Relaxed structures: P63mc AlN(10-10) on Cmc21 Ge2ON2(010)

3 cells of AlN(10-10) on 1 of Ge2ON2(010), with [0001] along [001]; the film is strained by +2.8% and +0.0% in the plane and −0.5% along its normal. The learned potential PET-MAD placed the film on the substrate, for up to three pairs of terminations. DFT then relaxed up to 6 Å on each side of the interface, with the rest of the substrate held and the rest of the film rigid, and the same atoms of each slab alone.

The interface (42 Al, 28 Ge, 70 N and 14 O atoms), relaxed in r2SCAN+rVV10:
154
Lattice="5.1091 0 0 0 9.3015 0 0 0 50.4" pbc="T T F"
O 0.582 4.654 6.704
N 3.266 2.849 6.769
N 3.267 6.454 6.769
Ge 4.915 3.132 7.122
Ge 4.918 6.178 7.118
O 2.805 0.001 7.48
Ge 2.592 1.68 7.959
Ge 2.595 7.623 7.96
N 0.803 2.072 8.182
N 0.805 7.232 8.183
N 3.321 1.869 9.668
N 3.323 7.434 9.669
Ge 0.008 1.625 9.797
Ge 0.01 7.679 9.798
O 0.497 0.002 10.234
O 2.974 4.651 10.341
Ge 2.573 3.017 10.879
Ge 2.573 6.285 10.879
N 0.778 2.733 11.034
N 0.779 6.571 11.034
N 3.332 2.742 12.521
N 3.332 6.56 12.521
Ge 0.016 3.03 12.668
Ge 0.016 6.272 12.668
O 3.016 0 13.229
O 0.462 4.651 13.193
Ge 2.571 1.621 13.753
Ge 2.571 7.68 13.753
N 0.777 1.909 13.901
N 0.777 7.392 13.901
N 3.332 1.909 15.394
N 3.332 7.392 15.394
Ge 0.016 1.621 15.541
Ge 0.016 7.68 15.541
O 0.462 0 16.066
O 3.016 4.651 16.102
Ge 2.571 3.03 16.627
Ge 2.571 6.272 16.627
N 0.777 2.742 16.774
N 0.777 6.56 16.774
N 3.332 2.742 18.267
N 3.332 6.56 18.267
Ge 0.016 3.03 18.415
Ge 0.016 6.272 18.415
O 0.462 4.651 18.94
O 3.016 0 18.975
Ge 2.571 1.621 19.5
Ge 2.571 7.68 19.5
N 0.777 1.909 19.648
N 0.777 7.392 19.648
N 3.328 1.9 21.139
N 3.328 7.4 21.139
Ge 0.015 1.625 21.287
Ge 0.015 7.675 21.287
O 0.455 -0.001 21.817
O 3.031 4.65 21.784
Ge 2.571 3.051 22.342
Ge 2.571 6.249 22.342
N 0.756 2.844 22.463
N 0.757 6.456 22.463
N 3.317 2.781 23.99
N 3.317 6.517 23.99
Ge 0.009 2.982 24.129
Ge 0.009 6.316 24.128
O 2.942 9.3 24.389
O 0.319 4.649 24.927
Ge 2.534 1.552 25.112
Ge 2.534 7.745 25.112
N 0.736 1.78 25.229
N 0.736 7.517 25.229
Al 0.033 1.575 26.919
N 3.214 1.554 26.859
Al 5.059 4.649 26.887
Al 0.033 7.722 26.919
N 3.214 7.743 26.859
N 3.246 4.649 26.975
N 0.648 3.119 27.783
Al 2.568 3.17 27.755
Al 2.568 6.127 27.755
N 0.648 6.178 27.783
N 0.653 9.3 27.753
Al 2.566 9.299 27.776
N 3.2 9.299 29.536
Al 0.003 3.111 29.556
N 3.19 3.08 29.563
Al 0.003 6.186 29.556
N 3.191 6.217 29.563
Al 0.017 9.299 29.56
N 0.638 1.546 30.436
Al 2.562 1.552 30.443
Al 2.567 4.649 30.436
Al 2.562 7.745 30.443
N 0.638 7.751 30.436
N 0.639 4.649 30.451
Al 0.008 1.548 32.225
N 3.192 1.548 32.227
Al 0.008 4.648 32.225
N 3.192 4.648 32.227
Al 0.008 7.749 32.225
N 3.192 7.749 32.227
N 0.637 3.099 33.113
Al 2.562 3.098 33.115
N 0.637 6.199 33.113
Al 2.562 6.199 33.115
N 0.637 9.3 33.113
Al 2.562 9.299 33.115
Al 0.008 3.098 34.897
N 3.192 3.098 34.899
Al 0.008 6.199 34.897
N 3.192 6.199 34.899
Al 0.008 9.299 34.897
N 3.192 9.299 34.899
N 0.637 1.548 35.784
Al 2.562 1.548 35.786
N 0.637 4.649 35.784
Al 2.562 4.648 35.786
N 0.637 7.749 35.784
Al 2.562 7.749 35.786
Al 0.008 1.548 37.568
N 3.192 1.548 37.57
Al 0.008 4.648 37.568
N 3.192 4.648 37.57
Al 0.008 7.749 37.568
N 3.192 7.749 37.57
N 0.637 3.099 38.455
Al 2.562 3.098 38.457
N 0.637 6.199 38.455
Al 2.562 6.199 38.457
N 0.637 9.3 38.455
Al 2.562 9.299 38.457
Al 0.022 3.098 40.246
N 3.2 3.098 40.248
Al 0.022 6.198 40.246
N 3.2 6.198 40.248
Al 0.022 9.299 40.246
N 3.2 9.299 40.248
N 0.64 1.548 41.114
Al 2.548 1.547 41.084
N 0.64 4.648 41.114
Al 2.548 4.648 41.084
N 0.64 7.749 41.114
Al 2.548 7.748 41.084
N 3.224 1.547 42.937
N 3.224 4.648 42.937
N 3.224 7.748 42.937
Al 0.045 1.548 42.985
Al 0.045 4.648 42.985
Al 0.045 7.749 42.985
Al 2.434 3.098 43.54
Al 2.434 6.199 43.54
Al 2.434 9.299 43.54
N 0.678 3.097 43.72
N 0.678 6.198 43.72
N 0.678 9.298 43.72

The strained slab of P63mc AlN(10-10) alone (42 Al and 42 N atoms), relaxed in r2SCAN+rVV10:
84
Lattice="5.1091 0 0 0 9.3015 0 0 0 30.24" pbc="T T F"
N 3.226 1.548 6.732
N 3.226 4.648 6.732
N 3.226 7.748 6.732
Al 4.98 1.548 6.916
Al 4.98 4.648 6.917
Al 4.98 7.749 6.916
N 0.663 3.098 7.526
Al 2.594 3.098 7.467
N 0.663 6.198 7.526
Al 2.594 6.198 7.467
N 0.663 9.299 7.526
Al 2.594 9.299 7.467
N 3.187 3.098 9.342
N 3.187 6.198 9.342
N 3.187 9.299 9.342
Al 5.097 3.098 9.367
Al 5.097 6.199 9.367
Al 5.097 9.299 9.367
N 0.635 1.548 10.213
Al 2.569 1.548 10.208
N 0.635 4.648 10.213
Al 2.569 4.648 10.208
N 0.635 7.749 10.213
Al 2.569 7.748 10.208
Al 0.001 1.548 12.004
N 3.185 1.548 12.006
Al 0.001 4.648 12.004
N 3.185 4.648 12.006
Al 0.001 7.749 12.004
N 3.185 7.749 12.006
N 0.631 3.099 12.891
Al 2.555 3.098 12.893
N 0.631 6.199 12.891
Al 2.555 6.199 12.893
N 0.631 9.299 12.891
Al 2.555 9.299 12.893
Al 0.001 3.098 14.675
N 3.185 3.098 14.678
Al 0.001 6.199 14.675
N 3.185 6.199 14.678
Al 0.001 9.299 14.675
N 3.185 9.299 14.678
N 0.631 1.548 15.563
Al 2.555 1.548 15.565
N 0.631 4.649 15.563
Al 2.555 4.648 15.565
N 0.631 7.749 15.563
Al 2.555 7.749 15.565
Al 0.001 1.548 17.347
N 3.185 1.548 17.349
Al 0.001 4.648 17.347
N 3.185 4.648 17.349
Al 0.001 7.749 17.347
N 3.185 7.749 17.349
N 0.631 3.099 18.234
Al 2.555 3.098 18.236
N 0.631 6.199 18.234
Al 2.555 6.199 18.236
N 0.631 9.299 18.234
Al 2.555 9.299 18.236
Al 0.015 3.098 20.025
N 3.193 3.097 20.026
Al 0.015 6.198 20.025
N 3.193 6.198 20.026
Al 0.015 9.298 20.025
N 3.193 9.298 20.026
N 0.633 1.548 20.892
Al 2.541 1.547 20.863
N 0.633 4.648 20.892
Al 2.541 4.648 20.863
N 0.633 7.748 20.892
Al 2.541 7.748 20.863
N 3.218 1.547 22.716
N 3.218 4.648 22.716
N 3.218 7.748 22.716
Al 0.039 1.548 22.764
Al 0.039 4.648 22.764
Al 0.039 7.748 22.764
Al 2.427 3.098 23.318
Al 2.427 6.199 23.318
Al 2.427 9.299 23.318
N 0.672 3.097 23.499
N 0.672 6.198 23.499
N 0.672 9.298 23.499

The interface (42 Al, 28 Ge, 70 N and 14 O atoms), relaxed in r2SCAN+rVV10:
154
Lattice="5.1091 0 0 0 9.3015 0 0 0 51.2" pbc="T T F"
O 3.156 0.003 6.589
N 0.742 1.792 7.222
N 0.745 7.508 7.225
Ge 2.404 1.405 7.383
Ge 2.405 7.902 7.382
N 3.365 1.955 8.766
N 3.366 7.345 8.763
Ge 0.056 1.617 8.884
Ge 0.057 7.69 8.885
O 3.008 4.651 9.47
O 0.296 0.002 9.592
Ge 2.566 3.051 10.018
Ge 2.565 6.25 10.018
N 0.783 2.75 10.143
N 0.782 6.555 10.143
N 3.338 2.751 11.641
N 3.337 6.552 11.639
Ge 0.023 3.03 11.78
Ge 0.021 6.271 11.78
O 3.016 0 12.337
O 0.462 4.651 12.301
Ge 2.571 1.621 12.862
Ge 2.571 7.68 12.862
N 0.777 1.909 13.009
N 0.777 7.392 13.009
N 3.332 1.909 14.502
N 3.332 7.392 14.502
Ge 0.016 1.621 14.65
Ge 0.016 7.68 14.65
O 0.462 0 15.174
O 3.016 4.651 15.21
Ge 2.571 3.03 15.735
Ge 2.571 6.272 15.735
N 0.777 2.742 15.882
N 0.777 6.56 15.882
N 3.332 2.742 17.376
N 3.332 6.56 17.376
Ge 0.016 3.03 17.523
Ge 0.016 6.272 17.523
O 0.462 4.651 18.048
O 3.016 0 18.084
Ge 2.571 1.621 18.608
Ge 2.571 7.68 18.608
N 0.777 1.909 18.756
N 0.777 7.392 18.756
N 3.332 1.909 20.249
N 3.332 7.392 20.249
Ge 0.016 1.621 20.396
Ge 0.016 7.68 20.396
O 0.462 0 20.921
O 3.016 4.651 20.957
Ge 2.58 3.021 21.493
Ge 2.58 6.281 21.493
N 0.798 2.698 21.634
N 0.798 6.603 21.634
N 3.347 2.697 23.135
N 3.347 6.604 23.135
Ge 0.011 3.036 23.236
Ge 0.011 6.264 23.235
O 0.441 4.65 23.638
O 2.751 -0.001 23.72
Ge 2.546 1.622 24.394
Ge 2.546 7.678 24.394
N 0.869 2.285 24.637
N 0.869 7.015 24.637
O 0.659 -0.001 25.708
Ge 0.009 1.581 26.046
N 3.329 1.78 26.05
N 3.329 7.52 26.049
Ge 0.009 7.718 26.046
Al 2.594 1.582 27.739
Al 2.594 7.717 27.739
N 0.667 1.613 27.82
N 0.667 7.686 27.82
N 0.692 4.649 27.893
Al 2.468 4.649 28.032
N 3.208 9.3 28.629
N 3.22 3.098 28.706
Al 0.028 3.16 28.693
Al 0.028 6.139 28.693
N 3.22 6.201 28.706
Al 0.024 9.3 28.659
N 0.654 9.3 30.442
Al 2.583 9.3 30.437
N 0.651 3.089 30.498
Al 2.571 3.087 30.495
N 0.651 6.21 30.498
Al 2.571 6.212 30.495
Al 0.024 1.543 31.359
N 3.208 1.535 31.357
Al 0.026 4.649 31.366
N 3.206 4.649 31.364
Al 0.024 7.755 31.359
N 3.208 7.764 31.357
N 0.652 1.549 33.148
Al 2.576 1.549 33.146
N 0.652 4.649 33.148
Al 2.576 4.649 33.146
N 0.652 7.75 33.148
Al 2.576 7.75 33.146
N 3.206 -0.001 34.033
Al 0.022 3.099 34.035
N 3.206 3.1 34.033
Al 0.022 6.2 34.035
N 3.206 6.2 34.033
Al 0.022 9.3 34.035
N 0.652 3.099 35.819
Al 2.576 3.099 35.817
N 0.652 6.2 35.819
Al 2.576 6.2 35.817
N 0.652 9.3 35.819
Al 2.576 9.3 35.817
Al 0.022 1.549 36.706
N 3.206 1.549 36.704
Al 0.022 4.649 36.706
N 3.206 4.65 36.704
Al 0.022 7.75 36.706
N 3.206 7.75 36.704
N 0.652 1.549 38.49
Al 2.576 1.549 38.488
N 0.652 4.649 38.49
Al 2.576 4.649 38.488
N 0.652 7.75 38.49
Al 2.576 7.75 38.488
N 3.206 -0.001 39.376
Al 0.022 3.099 39.378
N 3.206 3.1 39.376
Al 0.022 6.2 39.378
N 3.206 6.2 39.376
Al 0.022 9.3 39.378
N 0.659 3.099 41.168
Al 2.591 3.099 41.167
N 0.659 6.199 41.168
Al 2.591 6.199 41.167
N 0.659 9.3 41.168
Al 2.591 9.3 41.167
Al 0.007 1.548 42.005
N 3.209 1.549 42.034
Al 0.007 4.649 42.005
N 3.209 4.649 42.034
Al 0.007 7.75 42.005
N 3.209 7.75 42.034
N 0.684 1.548 43.858
Al 2.614 1.549 43.905
N 0.684 4.649 43.858
Al 2.614 4.649 43.905
N 0.684 7.75 43.858
Al 2.614 7.75 43.905
Al 5.003 3.099 44.46
Al 5.003 6.2 44.46
Al 5.003 9.3 44.46
N 3.247 3.098 44.641
N 3.247 6.199 44.641
N 3.247 9.299 44.641
